Relaxed surfaces of BaRhPd7Bi24 (R3)

Miller indices refer to the conventional cell with roughly a = 13.9 Å, c = 17.1 Å. A slab's termination, or an adsorbate's site, needn't be the most stable one. Unless it was free, the lattice is the bulk crystal's, which may come from another functional.

A (10-11) slab (2 Ba, 48 Bi, 14 Pd and 2 Rh atoms), relaxed in r2SCAN+rVV10 with the first 33 atoms held:
66
Lattice="9.8559 0 0 0.0196 9.8559 0 0 0 33.9703" pbc="T T F"
Bi 3.382 0.074 12.867
Bi 6.511 0.051 12.869
Bi 4.945 3.418 12.905
Bi 4.981 6.527 12.857
Rh 2.503 2.498 13.742
Pd 7.452 2.501 13.745
Pd 2.516 7.447 13.744
Pd 7.459 7.448 13.738
Bi 0.081 1.625 14.627
Bi 1.673 4.941 14.663
Bi 8.364 4.971 14.652
Bi 0.064 8.322 14.653
Bi 6.536 1.619 16.213
Bi 3.427 1.666 16.183
Bi 6.538 8.329 16.214
Bi 3.43 8.357 16.213
Bi 0.064 1.633 17.756
Bi 1.632 4.977 17.772
Bi 8.342 4.979 17.76
Bi 0.066 8.332 17.765
Pd 2.515 2.511 18.69
Pd 7.463 2.504 18.687
Pd 2.519 7.454 18.692
Pd 7.469 7.454 18.688
Bi 3.421 0.057 19.564
Bi 6.533 0.053 19.567
Bi 4.987 3.42 19.596
Bi 4.995 6.528 19.568
Ba 0.042 0.042 21.127
Bi 8.342 3.424 21.145
Bi 8.351 6.536 21.141
Bi 1.645 3.398 21.176
Bi 1.653 6.527 21.153
Bi 0.035 1.597 7.93
Bi 0.044 8.35 7.901
Bi 1.58 4.978 7.965
Bi 8.377 4.97 7.985
Pd 2.39 2.524 9.002
Pd 7.526 2.51 8.989
Pd 2.397 7.433 8.993
Pd 7.542 7.438 8.981
Bi 3.381 0.048 9.601
Bi 6.512 0.045 9.612
Bi 4.957 3.413 9.705
Bi 4.972 6.528 9.679
Ba 0.022 0.024 11.266
Bi 8.338 3.444 11.342
Bi 1.611 6.476 11.349
Bi 8.345 6.484 11.334
Bi 1.597 3.422 11.387
Bi 5.011 6.514 22.731
Bi 3.414 0.078 22.818
Bi 6.543 0.055 22.845
Bi 4.967 3.437 22.781
Rh 2.503 2.508 23.52
Pd 7.501 2.523 23.54
Pd 2.513 7.449 23.534
Pd 7.524 7.441 23.547
Bi 0.112 1.609 24.579
Bi 1.663 4.939 24.572
Bi 8.457 4.975 24.573
Bi 0.097 8.359 24.636
Bi 3.436 1.628 25.941
Bi 6.543 1.603 25.957
Bi 3.449 8.385 25.959
Bi 6.552 8.378 25.96

A (10-11) slab (2 Ba, 48 Bi, 14 Pd and 2 Rh atoms), relaxed in r2SCAN+rVV10 with the first 33 atoms held:
66
Lattice="9.8559 0 0 0.0196 9.8559 0 0 0 33.9913" pbc="T T F"
Ba 0.003 0.003 12.843
Bi 1.606 3.359 12.892
Bi 8.302 3.385 12.862
Bi 1.614 6.488 12.869
Bi 8.312 6.497 12.857
Bi 6.491 0.032 14.441
Bi 3.362 0.055 14.44
Bi 4.961 6.507 14.43
Bi 4.925 3.398 14.478
Rh 2.484 2.479 15.314
Pd 7.432 2.481 15.318
Pd 2.497 7.427 15.317
Pd 7.439 7.429 15.31
Bi 0.062 1.606 16.199
Bi 1.653 4.922 16.235
Bi 8.345 4.951 16.225
Bi 0.044 8.302 16.226
Bi 3.408 1.647 17.756
Bi 6.517 1.599 17.786
Bi 3.411 8.338 17.785
Bi 6.518 8.309 17.787
Bi 0.045 1.614 19.328
Bi 1.612 4.958 19.345
Bi 8.322 4.959 19.332
Bi 0.046 8.312 19.338
Pd 2.496 2.492 20.263
Pd 7.444 2.484 20.26
Pd 2.499 7.434 20.265
Pd 7.449 7.435 20.261
Bi 3.402 0.038 21.136
Bi 6.513 0.033 21.14
Bi 4.976 6.508 21.14
Bi 4.968 3.401 21.169
Bi 6.506 1.56 8.04
Bi 3.399 8.349 8.045
Bi 6.507 8.341 8.036
Bi 3.39 1.577 8.051
Bi 0.031 8.321 9.349
Bi 0.018 1.572 9.352
Bi 8.383 4.94 9.414
Bi 1.561 4.95 9.379
Pd 2.438 2.489 10.477
Pd 7.453 2.48 10.471
Pd 2.447 7.408 10.471
Pd 7.468 7.405 10.459
Bi 3.377 0.018 11.181
Bi 6.496 0.013 11.173
Bi 4.945 3.401 11.296
Bi 4.958 6.476 11.266
Ba 0.03 0.009 22.695
Bi 1.566 3.409 22.661
Bi 8.317 3.429 22.669
Bi 1.617 6.465 22.665
Bi 8.351 6.468 22.66
Bi 4.983 6.537 24.318
Bi 3.372 0.077 24.407
Bi 6.516 0.052 24.398
Bi 4.924 3.42 24.366
Rh 2.387 2.534 24.951
Pd 7.511 2.521 25.03
Pd 2.418 7.441 25.004
Pd 7.556 7.448 25.006
Bi 0.073 1.611 25.992
Bi 1.64 4.944 25.987
Bi 8.404 4.985 25.974
Bi 0.059 8.372 26.07

A (01-12) slab (2 Ba, 48 Bi, 14 Pd and 2 Rh atoms), relaxed in r2SCAN+rVV10 with the first 23 atoms held:
66
Lattice="9.8559 0 0 0 13.9245 0 0 0 28.6663" pbc="T T F"
Pd 2.477 3.494 12.507
Pd 7.42 3.5 12.503
Ba 0.003 6.962 12.48
Pd 2.476 10.431 12.507
Pd 7.424 10.428 12.5
Bi 3.362 5.869 13.645
Bi 6.491 5.852 13.63
Bi 1.593 12.823 13.604
Bi 8.303 12.833 13.596
Bi 0.025 3.469 13.768
Bi 4.948 10.432 13.79
Bi 3.391 2.39 14.895
Bi 6.498 2.369 14.876
Bi 1.606 9.298 14.89
Bi 8.302 9.339 14.887
Pd 7.43 0 16.004
Bi 0.027 1.273 15.973
Bi 0.062 5.719 15.986
Rh 2.484 6.962 15.978
Pd 7.432 6.962 15.982
Bi 4.925 8.204 16.038
Bi 4.956 12.647 15.97
Pd 2.48 13.921 16.007
Bi 1.562 2.082 7.96
Bi 8.31 2.113 7.96
Bi 3.374 9.116 8.044
Bi 6.461 9.087 8.013
Bi 0.065 12.651 8.807
Bi 4.923 5.597 8.863
Bi 0.002 8.137 8.965
Pd 2.479 6.845 9.285
Pd 7.379 6.831 9.261
Pd 7.472 13.809 9.256
Rh 2.409 13.859 9.297
Bi 4.919 0.889 9.382
Bi 1.581 4.404 10.035
Bi 8.32 4.405 10.03
Bi 6.485 11.405 10.087
Bi 3.39 11.466 10.106
Bi 0.02 10.434 11.076
Bi 4.947 3.411 11.151
Bi 8.334 1.136 11.443
Bi 3.422 8.119 11.404
Bi 6.478 8.099 11.406
Bi 1.582 1.11 11.452
Bi 6.489 4.62 17.041
Bi 3.44 4.669 17.039
Bi 1.594 11.537 17.011
Bi 8.323 11.552 17.018
Bi 0.047 3.507 18.306
Bi 4.96 10.44 18.279
Bi 3.405 0.896 18.527
Bi 6.515 0.894 18.53
Bi 1.676 7.874 18.474
Bi 8.357 7.897 18.536
Pd 2.577 3.43 19.307
Pd 7.372 3.427 19.315
Pd 2.414 10.453 19.338
Pd 7.498 10.486 19.352
Ba 0.031 13.726 19.489
Bi 4.973 3.147 20.494
Bi 1.585 5.61 20.602
Bi 8.376 5.606 20.615
Bi 0.023 9.968 20.589
Bi 3.396 12.567 20.714
Bi 6.498 12.58 20.736

A (11-20) slab (2 Ba, 48 Bi, 14 Pd and 2 Rh atoms), relaxed in r2SCAN+rVV10 with the first 23 atoms held:
66
Lattice="9.8559 0 0 0.0391 13.9521 0 0 0 28.6859" pbc="T T F"
Pd 2.46 3.503 12.55
Pd 7.41 3.5 12.546
Ba 9.859 6.952 12.546
Rh 2.484 10.45 12.546
Pd 7.432 10.455 12.547
Bi 1.573 1.1 13.648
Bi 8.283 1.092 13.638
Bi 3.362 8.117 13.64
Bi 6.491 8.102 13.657
Bi 4.937 3.466 13.824
Bi 0.062 10.458 13.789
Bi 1.594 4.585 14.946
Bi 8.293 4.583 14.931
Bi 3.408 11.586 14.862
Bi 6.517 11.574 14.917
Pd 2.457 0.003 16.04
Bi 4.929 1.286 16.039
Bi 4.942 5.701 16.037
Pd 2.477 6.979 16.015
Pd 7.42 6.975 16.009
Bi 0.025 8.24 16.04
Bi 0.045 12.674 15.999
Pd 7.444 13.948 16.043
Bi 1.608 11.826 8.037
Bi 8.375 11.837 8.02
Bi 3.394 4.854 8.064
Bi 6.49 4.854 8.059
Bi 9.853 1.37 8.791
Bi 9.857 5.772 9.018
Bi 4.934 8.337 8.959
Pd 2.376 0.121 9.317
Pd 7.468 0.119 9.289
Pd 2.479 7.099 9.32
Pd 7.387 7.105 9.334
Bi 4.956 13.037 9.362
Bi 3.386 2.52 10.124
Bi 6.479 2.523 10.121
Bi 1.594 9.529 10.14
Bi 8.336 9.532 10.092
Bi 9.861 3.472 11.133
Bi 4.917 10.584 11.234
Bi 3.402 5.828 11.449
Bi 6.459 5.831 11.461
Bi 1.606 12.797 11.525
Bi 8.35 12.816 11.487
Bi 1.524 2.358 17.1
Bi 8.259 2.37 17.083
Bi 3.425 9.335 17.051
Bi 6.478 9.324 17.085
Bi 4.866 3.539 18.342
Bi 0.034 10.443 18.339
Bi 1.631 6.007 18.548
Bi 8.302 6.056 18.56
Bi 3.388 13.025 18.561
Bi 6.49 13.047 18.553
Rh 2.34 3.411 19.34
Pd 2.561 10.495 19.348
Pd 7.428 3.483 19.385
Pd 7.365 10.53 19.354
Ba 9.823 0.132 19.537
Bi 4.959 10.79 20.535
Bi 0.013 3.917 20.564
Bi 1.557 8.312 20.643
Bi 3.321 1.366 20.721
Bi 6.449 1.352 20.727
Bi 8.347 8.339 20.651

A (11-23) slab (3 Ba, 72 Bi, 21 Pd and 3 Rh atoms), relaxed in r2SCAN+rVV10 with the first 49 atoms held:
99
Lattice="9.8559 0 0 -0.0196 22.0209 0 0 0 30.6828" pbc="T T F"
Bi 4.961 19.088 12.311
Bi 4.968 11.671 12.534
Bi 0.081 6.505 13.124
Bi 1.612 13.998 13.115
Bi 8.322 14.01 13.111
Bi 1.626 10.247 13.219
Bi 8.322 10.286 13.229
Rh 2.503 7.687 13.51
Pd 7.452 7.685 13.514
Pd 2.497 18.704 13.53
Pd 7.439 18.711 13.529
Bi 6.536 5.083 13.825
Bi 3.421 1.387 13.921
Bi 6.533 1.382 13.919
Bi 3.427 5.13 13.854
Bi 4.945 8.846 13.96
Bi 0.064 3.708 14.526
Ba 0.022 22.002 14.604
Bi 0.044 18.281 14.719
Bi 4.976 13.082 15.303
Bi 6.511 20.585 15.342
Bi 3.411 16.901 15.446
Bi 6.518 16.886 15.421
Bi 3.382 20.596 15.362
Pd 2.515 3.263 15.728
Pd 7.463 3.262 15.72
Pd 2.499 14.278 15.742
Pd 7.449 14.282 15.741
Bi 1.633 11.663 16.009
Bi 8.332 11.677 16.012
Bi 1.673 7.952 16.108
Bi 8.364 7.974 16.13
Bi 0.046 15.5 16.115
Bi 4.981 10.274 16.722
Bi 4.987 2.858 16.946
Bi 1.632 5.184 17.526
Bi 8.342 5.196 17.522
Bi 0.081 19.713 17.535
Bi 1.645 1.434 17.63
Bi 8.342 1.473 17.64
Pd 2.516 9.891 17.941
Pd 7.459 9.897 17.94
Rh 2.503 20.894 17.922
Pd 7.452 20.892 17.925
Bi 6.536 18.29 18.236
Bi 3.421 14.594 18.332
Bi 6.533 14.589 18.33
Bi 3.427 18.338 18.265
Bi 4.964 0.032 18.372
Bi 4.996 5.608 8.512
Bi 3.403 10.519 9.384
Bi 6.519 10.536 9.356
Pd 2.611 5.589 9.603
Pd 7.366 5.63 9.636
Ba 0.021 8.911 10.189
Bi 0.059 5.119 10.297
Bi 0.041 12.815 10.304
Bi 3.404 7.761 10.923
Bi 6.477 7.802 10.889
Bi 4.959 21.828 11.024
Bi 3.451 3.54 11.115
Bi 6.522 3.529 11.081
Pd 2.458 12.005 11.395
Pd 7.472 12.011 11.384
Pd 7.496 0.945 11.489
Pd 2.467 0.954 11.488
Bi 1.548 20.381 11.517
Bi 8.383 20.373 11.504
Bi 0.053 2.264 11.618
Bi 1.571 16.815 11.717
Bi 8.367 16.827 11.702
Bi 0.065 16.974 19.024
Ba 0.031 13.176 19.126
Bi 0.06 9.391 19.271
Bi 4.999 4.479 19.61
Bi 6.508 11.736 19.701
Bi 3.432 11.769 19.673
Bi 3.425 8.12 19.917
Bi 6.54 8.098 19.882
Pd 2.48 5.54 20.003
Pd 7.521 5.531 20.015
Pd 2.526 16.468 20.101
Pd 7.462 16.452 20.094
Bi 1.637 2.92 20.378
Bi 8.402 2.926 20.39
Bi 1.633 21.149 20.473
Bi 8.398 21.154 20.484
Bi 0.072 6.639 20.792
Bi 4.998 16.002 21.355
Bi 1.597 18.347 21.909
Bi 8.396 18.347 21.903
Bi 0.116 10.868 22.013
Rh 2.52 12.234 22.023
Pd 7.52 12.253 22.076
Bi 1.594 14.774 22.107
Bi 8.405 14.849 22.169
Bi 6.552 9.705 22.532
Bi 3.443 9.741 22.583
Bi 4.967 13.252 22.681
